Relaxed crystal structures

Tl2Cu2HfS4 (C2/m), relaxed in r2SCAN:
{"group": "C2/m", "cell": {"a": 13.848, "b": 3.763, "c": 7.702, "beta": 108.88}, "sites": [["Tl", "4i", 0.141, 0, 0.5722], ["Cu", "4i", 0.3189, 0, 0.0158], ["Hf", "2a", 0, 0, 0], ["S", "4i", 0.1935, 0, 0.1718], ["S", "4i", 0.4824, 0, 0.2172]]}
